Relaxed structures from a DFT study of the C vacancy at the perfect 60° dislocation in C (Fd-3m)

They can include metastable forms and reference structures, such as a clean host or a free molecule. Learned potentials proposed many of the starting structures, and made any amorphous part.

The defect in the dipole's cell (C575, charge +1), relaxed in r2SCAN:
575
Lattice="12.0139 -12.4428 -0.6618 14.2418 12.4428 0.4701 0 0 10.0687" pbc="T T T"
C 11.353 -0.29 -0.093
C 12.967 -10.643 0.016
C 10.112 -10.102 0.032
C 14.5 -10.136 0.037
C 10.179 -2.403 0.029
C 14.495 -2.35 0.03
C 11.559 -1.852 -0.006
C 15.919 -1.801 0.041
C 15.654 -0.254 -0.03
C 16.988 0.301 -0.017
C 10.235 -8.563 0.082
C 14.611 -8.584 0.071
C 11.7 -8.054 0.071
C 16.132 -8.089 0.107
C 11.74 -6.508 0.085
C 16.152 -6.504 0.115
C 8.88 -6.013 0.137
C 13.194 -5.988 0.079
C 8.87 -4.51 0.125
C 13.163 -4.434 0.066
C 17.618 -4.361 0.144
C 10.269 -3.951 0.077
C 14.604 -3.905 0.069
C 7.422 -2.121 0.137
C 7.445 -6.499 0.207
C 17.645 -5.974 0.158
C 19.12 -3.781 0.193
C 19.06 -2.15 0.181
C 7.206 -0.681 0.196
C 6.017 -4.049 0.316
C 20.801 -1.654 0.309
C 4.585 -4.483 0.382
C 6.041 -2.591 0.353
C 25.487 -0.262 0.421
C 21.146 -0.099 0.368
C 22.656 0.316 0.418
C 3.327 -1.869 0.515
C 22.868 1.863 0.506
C 3.566 -0.316 0.626
C 0.75 0.252 0.628
C 5.079 0.118 0.691
C 20.174 2.569 0.7
C 20.228 4.022 0.722
C 21.662 4.456 0.652
C 5.434 1.658 0.752
C 18.811 6.468 0.825
C 7.208 2.15 0.908
C 7.143 3.773 0.887
C 8.647 4.353 0.936
C 17.408 4.435 0.91
C 8.617 5.964 0.918
C 17.388 5.964 0.893
C 19.05 0.622 1.003
C 18.82 2.063 1.036
C 11.661 3.89 1.008
C 16 3.918 0.988
C 13.104 4.418 1.006
C 13.068 5.974 0.986
C 10.109 6.495 0.955
C 14.52 6.491 0.972
C 14.551 8.038 0.981
C 10.124 8.082 0.959
C 16.01 8.545 0.959
C 11.642 8.576 0.989
C 11.744 10.13 1.018
C 16.111 10.091 1.001
C 13.273 10.633 1.035
C 9.237 -0.34 1.148
C 10.592 0.221 1.138
C 10.341 1.779 1.051
C 14.703 1.831 1.1
C 11.771 2.331 1.055
C 16.078 2.375 1.072
C 13.513 -0.269 1.2
C 14.901 0.27 1.194
C 10.79 -10.629 1.275
C 12.286 -10.119 1.281
C 12.404 -8.571 1.319
C 13.894 -8.06 1.329
C 13.927 -6.503 1.341
C 11.023 -5.995 1.35
C 10.998 -4.454 1.337
C 15.37 -4.413 1.347
C 12.416 -3.921 1.316
C 12.313 -2.365 1.274
C 16.735 -2.295 1.34
C 9.449 -1.919 1.283
C 13.719 -1.831 1.265
C 17.841 -0.147 1.289
C 9.553 -8.038 1.363
C 9.59 -6.517 1.38
C 18.395 -6.506 1.443
C 15.405 -5.985 1.36
C 8.167 -4.051 1.41
C 16.838 -3.862 1.374
C 8.13 -2.583 1.355
C 18.212 -1.683 1.377
C 6.731 -6.006 1.508
C 6.737 -4.53 1.524
C 19.877 -4.32 1.481
C 21.406 -3.82 1.545
C 21.483 -2.242 1.575
C 23.077 -1.773 1.621
C 20.509 0.509 1.616
C 3.892 -3.946 1.678
C 3.959 -2.427 1.732
C 5.363 -2.012 1.695
C 23.311 -0.228 1.668
C 24.828 0.266 1.69
C 22.266 2.41 1.819
C 7.131 -0.621 1.896
C 5.66 -0.497 1.931
C 1.411 -0.276 1.879
C 2.935 0.224 1.904
C 20.847 1.992 1.857
C 22.354 3.929 1.872
C 3.168 1.767 1.956
C 4.767 2.238 2.007
C 4.85 3.813 2.04
C 19.523 4.508 2.037
C 6.384 4.308 2.112
C 19.526 5.986 2.05
C 8.042 1.681 2.231
C 9.426 3.85 2.225
C 18.112 3.992 2.18
C 10.895 4.4 2.248
C 15.266 4.438 2.246
C 10.857 5.973 2.229
C 15.238 5.977 2.222
C 7.867 6.494 2.151
C 12.333 6.491 2.241
C 16.67 6.493 2.176
C 12.361 8.049 2.247
C 16.699 8.017 2.191
C 8.344 0.15 2.304
C 12.543 1.815 2.346
C 16.823 1.888 2.348
C 9.528 2.282 2.267
C 13.947 2.35 2.334
C 18.155 2.485 2.289
C 13.848 3.906 2.275
C 13.848 8.558 2.25
C 13.956 10.108 2.283
C 15.446 10.618 2.282
C 11.351 -0.289 2.434
C 12.74 0.251 2.426
C 12.966 -10.643 2.532
C 14.499 -2.342 2.55
C 11.559 -1.852 2.517
C 15.706 -0.237 2.496
C 17.096 0.337 2.498
C 10.138 -10.105 2.555
C 14.497 -10.135 2.553
C 10.247 -8.561 2.6
C 14.609 -8.584 2.588
C 11.706 -8.052 2.588
C 16.131 -8.088 2.624
C 11.743 -6.507 2.602
C 16.151 -6.506 2.633
C 13.196 -5.987 2.596
C 13.164 -4.432 2.583
C 10.271 -3.951 2.6
C 14.606 -3.902 2.587
C 10.181 -2.404 2.551
C 7.386 -2.04 2.566
C 15.931 -1.793 2.561
C 7.451 -6.497 2.727
C 8.886 -6.014 2.662
C 17.644 -5.975 2.676
C 8.874 -4.515 2.652
C 17.616 -4.365 2.661
C 19.117 -3.785 2.708
C 19.056 -2.158 2.694
C 6.022 -4.023 2.828
C 20.789 -1.671 2.827
C 4.587 -4.462 2.898
C 6.04 -2.549 2.855
C 25.493 -0.262 2.938
C 21.09 -0.13 2.875
C 22.663 0.311 2.931
C 3.335 -1.868 3.038
C 22.92 1.86 3.035
C 0.747 0.251 3.145
C 3.589 -0.321 3.158
C 5.178 0.12 3.228
C 20.221 2.544 3.217
C 20.241 4.019 3.24
C 21.674 4.458 3.171
C 5.467 1.66 3.274
C 18.811 6.494 3.343
C 7.203 2.144 3.426
C 7.145 3.772 3.407
C 17.388 4.511 3.433
C 8.618 5.964 3.435
C 17.376 6.007 3.417
C 18.877 2.036 3.539
C 11.66 3.889 3.528
C 15.994 3.942 3.505
C 8.648 4.352 3.454
C 13.103 4.419 3.526
C 13.067 5.975 3.504
C 10.11 6.495 3.473
C 14.519 6.493 3.491
C 14.551 8.04 3.499
C 10.126 8.08 3.477
C 16.01 8.547 3.477
C 11.645 8.574 3.506
C 11.751 10.128 3.536
C 16.112 10.093 3.521
C 10.547 0.222 3.646
C 10.332 1.777 3.57
C 14.708 1.841 3.613
C 11.769 2.328 3.577
C 16.08 2.394 3.578
C 13.276 10.632 3.552
C 9.15 -0.359 3.658
C 13.522 -0.263 3.71
C 14.911 0.278 3.703
C 10.803 -10.63 3.799
C 12.292 -10.12 3.803
C 12.407 -8.57 3.838
C 13.896 -8.06 3.848
C 12.42 -3.918 3.834
C 12.317 -2.362 3.791
C 9.431 -1.903 3.792
C 13.723 -1.826 3.781
C 17.914 -0.16 3.828
C 9.566 -8.034 3.881
C 9.598 -6.517 3.898
C 13.929 -6.502 3.859
C 11.028 -5.993 3.868
C 15.406 -5.984 3.878
C 11.003 -4.452 3.855
C 15.371 -4.411 3.865
C 8.15 -4.008 3.912
C 16.84 -3.861 3.891
C 8.096 -2.495 3.857
C 16.74 -2.293 3.857
C 18.223 -1.692 3.894
C 18.395 -6.505 3.96
C 6.736 -5.99 4.019
C 6.736 -4.513 4.035
C 19.878 -4.32 3.999
C 21.409 -3.823 4.063
C 21.488 -2.25 4.091
C 23.081 -1.777 4.136
C 3.899 -3.933 4.198
C 5.408 -2 4.221
C 23.316 -0.234 4.185
C 24.834 0.265 4.208
C 20.6 0.49 4.159
C 19.13 0.617 4.206
C 3.979 -2.415 4.254
C 22.307 2.42 4.335
C 1.407 -0.276 4.392
C 2.925 0.224 4.414
C 20.907 2.009 4.367
C 22.374 3.938 4.388
C 5.757 -0.527 4.509
C 3.165 1.767 4.468
C 4.768 2.242 4.521
C 19.53 4.533 4.538
C 4.849 3.814 4.556
C 6.384 4.31 4.629
C 19.532 6.006 4.559
C 18.144 2.587 4.732
C 9.424 3.847 4.744
C 18.102 4.052 4.667
C 10.857 5.973 4.747
C 15.24 5.984 4.744
C 7.867 6.495 4.669
C 16.67 6.511 4.701
C 16.7 8.03 4.715
C 8.043 1.66 4.76
C 16.832 1.916 4.842
C 9.526 2.275 4.786
C 13.855 3.909 4.797
C 10.895 4.399 4.767
C 15.272 4.443 4.768
C 12.333 6.491 4.76
C 12.361 8.049 4.766
C 13.848 8.558 4.769
C 13.954 10.108 4.802
C 15.443 10.617 4.8
C 11.356 -0.288 4.946
C 8.398 0.11 4.894
C 12.752 0.257 4.937
C 12.557 1.817 4.868
C 13.971 2.355 4.857
C 11.562 -1.848 5.03
C 15.682 -0.227 4.996
C 17.036 0.336 4.989
C 12.969 -10.644 5.053
C 10.142 -10.104 5.08
C 14.5 -10.137 5.073
C 10.249 -8.56 5.12
C 14.611 -8.584 5.107
C 11.707 -8.051 5.108
C 16.132 -8.089 5.142
C 11.745 -6.505 5.12
C 13.197 -5.985 5.115
C 13.166 -4.429 5.101
C 10.273 -3.946 5.112
C 14.609 -3.899 5.105
C 10.182 -2.399 5.064
C 14.503 -2.338 5.067
C 15.932 -1.786 5.074
C 7.458 -6.482 5.238
C 16.152 -6.504 5.151
C 8.89 -6.004 5.17
C 17.646 -5.974 5.193
C 8.876 -4.502 5.159
C 17.619 -4.361 5.179
C 19.121 -3.782 5.227
C 19.063 -2.154 5.209
C 7.424 -2.115 5.171
C 7.207 -0.676 5.231
C 20.815 -1.667 5.344
C 4.586 -4.462 5.416
C 6.021 -4.037 5.35
C 6.043 -2.583 5.388
C 21.173 -0.126 5.398
C 25.488 -0.263 5.462
C 22.681 0.307 5.461
C 3.327 -1.867 5.551
C 22.928 1.86 5.559
C 3.565 -0.315 5.661
C 5.078 0.119 5.726
C 0.751 0.252 5.666
C 20.25 2.591 5.666
C 20.257 4.054 5.734
C 21.684 4.476 5.678
C 5.433 1.658 5.787
C 19.066 0.693 5.893
C 18.878 2.143 5.916
C 7.208 2.15 5.943
C 7.143 3.773 5.922
C 17.382 6.01 5.94
C 18.812 6.502 5.858
C 11.664 3.89 6.046
C 16.017 3.944 6.03
C 8.647 4.353 5.971
C 13.107 4.42 6.045
C 17.405 4.514 5.952
C 8.618 5.964 5.953
C 13.069 5.975 6.023
C 10.11 6.495 5.992
C 14.521 6.494 6.011
C 14.551 8.04 6.018
C 10.125 8.081 5.996
C 16.01 8.549 5.998
C 11.643 8.575 6.026
C 16.11 10.093 6.038
C 10.344 1.78 6.088
C 11.776 2.332 6.094
C 16.155 2.406 6.113
C 11.746 10.128 6.058
C 13.274 10.633 6.073
C 9.239 -0.338 6.183
C 13.536 -0.258 6.236
C 10.594 0.223 6.174
C 14.939 0.289 6.231
C 14.756 1.845 6.15
C 10.797 -10.629 6.322
C 12.29 -10.119 6.324
C 12.32 -2.358 6.309
C 9.451 -1.916 6.318
C 13.73 -1.819 6.3
C 17.893 -0.099 6.274
C 12.406 -8.57 6.357
C 13.896 -8.058 6.366
C 9.558 -8.034 6.397
C 9.594 -6.513 6.415
C 13.93 -6.5 6.376
C 11.026 -5.992 6.385
C 15.408 -5.98 6.395
C 11.002 -4.45 6.372
C 15.376 -4.404 6.382
C 8.171 -4.043 6.444
C 12.421 -3.916 6.351
C 16.847 -3.851 6.408
C 8.133 -2.578 6.39
C 16.753 -2.273 6.373
C 18.237 -1.656 6.399
C 18.395 -6.505 6.477
C 6.74 -5.987 6.538
C 19.877 -4.318 6.517
C 6.743 -4.518 6.558
C 21.405 -3.82 6.583
C 21.477 -2.242 6.614
C 20.488 0.536 6.597
C 3.893 -3.941 6.717
C 5.364 -2.01 6.731
C 23.072 -1.773 6.662
C 23.3 -0.23 6.716
C 24.826 0.266 6.735
C 3.959 -2.425 6.769
C 20.849 2.013 6.842
C 22.272 2.417 6.843
C 7.131 -0.619 6.931
C 1.412 -0.276 6.916
C 2.936 0.224 6.941
C 22.361 3.936 6.9
C 5.66 -0.496 6.966
C 3.168 1.766 6.992
C 4.767 2.238 7.042
C 19.544 4.569 7.041
C 4.85 3.813 7.075
C 6.384 4.309 7.147
C 19.539 6.022 7.072
C 18.399 2.58 7.249
C 18.157 4.038 7.175
C 7.867 6.495 7.186
C 16.673 6.501 7.222
C 16.699 8.022 7.236
C 8.344 0.151 7.339
C 8.043 1.682 7.265
C 9.528 2.282 7.302
C 9.426 3.85 7.26
C 13.858 3.906 7.313
C 10.896 4.4 7.283
C 15.278 4.437 7.286
C 10.857 5.974 7.265
C 15.243 5.979 7.263
C 12.334 6.491 7.278
C 12.361 8.049 7.284
C 13.848 8.558 7.288
C 13.956 10.108 7.321
C 15.446 10.618 7.32
C 12.558 1.815 7.38
C 17.005 1.913 7.435
C 13.972 2.351 7.37
C 11.356 -0.288 7.467
C 15.754 -0.207 7.529
C 12.75 0.254 7.458
C 17.18 0.385 7.536
C 12.967 -10.643 7.57
C 10.12 -10.103 7.597
C 14.498 -10.135 7.59
C 10.239 -8.561 7.637
C 14.61 -8.583 7.624
C 11.703 -8.052 7.624
C 11.743 -6.505 7.637
C 13.198 -5.984 7.631
C 13.168 -4.426 7.618
C 10.271 -3.951 7.634
C 14.614 -3.893 7.621
C 10.183 -2.403 7.585
C 14.513 -2.327 7.583
C 7.385 -2.039 7.602
C 11.561 -1.85 7.551
C 15.956 -1.77 7.594
C 16.132 -8.087 7.659
C 16.153 -6.503 7.667
C 8.883 -6.016 7.696
C 17.646 -5.972 7.71
C 8.874 -4.515 7.687
C 17.62 -4.358 7.695
C 19.117 -3.778 7.743
C 19.071 -2.136 7.731
C 7.445 -6.499 7.756
C 4.588 -4.465 7.936
C 6.022 -4.024 7.864
C 6.04 -2.55 7.891
C 20.753 -1.658 7.859
C 20.992 -0.101 7.907
C 25.489 -0.262 7.977
C 22.62 0.323 7.973
C 3.335 -1.869 8.075
C 22.881 1.865 8.072
C 20.062 2.566 8.051
C 3.59 -0.322 8.194
C 0.747 0.252 8.182
C 20.224 4.022 8.226
C 21.662 4.452 8.191
C 5.179 0.119 8.263
C 5.468 1.66 8.309
C 7.145 3.772 8.442
C 18.815 6.489 8.379
C 7.202 2.143 8.46
C 16.018 3.926 8.539
C 8.647 4.352 8.488
C 17.42 4.466 8.461
C 8.617 5.964 8.47
C 13.069 5.973 8.539
C 17.391 5.983 8.458
C 10.109 6.495 8.509
C 14.522 6.491 8.527
C 14.552 8.038 8.535
C 10.124 8.081 8.513
C 16.012 8.546 8.516
C 11.642 8.575 8.543
C 10.333 1.776 8.601
C 14.739 1.836 8.638
C 11.771 2.327 8.607
C 16.138 2.383 8.62
C 11.662 3.888 8.561
C 13.106 4.417 8.56
C 11.745 10.128 8.573
C 16.113 10.091 8.559
C 13.274 10.632 8.589
C 9.149 -0.361 8.691
C 13.529 -0.263 8.737
C 10.547 0.22 8.678
C 14.923 0.277 8.732
C 10.787 -10.629 8.832
C 12.286 -10.119 8.837
C 12.318 -2.363 8.823
C 9.43 -1.906 8.826
C 13.726 -1.825 8.813
C 12.404 -8.57 8.873
C 13.895 -8.059 8.882
C 9.547 -8.041 8.914
C 9.589 -6.522 8.932
C 13.929 -6.501 8.893
C 11.023 -5.996 8.902
C 15.407 -5.981 8.911
C 11.001 -4.455 8.888
C 15.374 -4.406 8.898
C 8.147 -4.015 8.947
C 12.42 -3.919 8.867
C 16.846 -3.853 8.925
C 8.094 -2.5 8.892
C 16.75 -2.277 8.893
C 18.244 -1.663 8.941
C 17.916 -0.106 8.911
C 18.395 -6.504 8.994
C 19.876 -4.316 9.033
C 6.728 -6.008 9.053
C 6.731 -4.525 9.07
C 21.403 -3.817 9.096
C 21.473 -2.236 9.124
C 3.9 -3.943 9.235
C 23.068 -1.771 9.168
C 23.29 -0.228 9.216
C 24.821 0.267 9.24
C 20.486 0.556 9.213
C 3.98 -2.421 9.29
C 5.407 -2.004 9.257
C 20.717 2.035 9.343
C 22.203 2.428 9.341
C 1.408 -0.276 9.426
C 2.926 0.224 9.449
C 22.339 3.932 9.417
C 5.757 -0.531 9.544
C 19.038 0.67 9.489
C 3.167 1.767 9.503
C 4.769 2.242 9.555
C 4.85 3.815 9.59
C 19.526 4.481 9.563
C 19.524 5.972 9.592
C 18.146 3.905 9.662
C 6.384 4.311 9.663
C 7.867 6.496 9.703
C 16.677 6.489 9.734
C 16.704 8.017 9.75
C 8.042 1.658 9.793
C 9.525 2.273 9.819
C 9.424 3.846 9.777
C 13.855 3.904 9.826
C 10.894 4.398 9.799
C 15.277 4.432 9.798
C 10.856 5.972 9.78
C 15.243 5.974 9.776
C 12.333 6.49 9.794
C 12.36 8.049 9.8
C 13.847 8.557 9.803
C 13.954 10.108 9.835
C 15.443 10.617 9.834
C 8.397 0.107 9.927
C 12.552 1.814 9.89
C 16.808 1.852 9.909
C 13.964 2.349 9.879
C 18.16 2.34 9.855
C 12.747 0.253 9.965
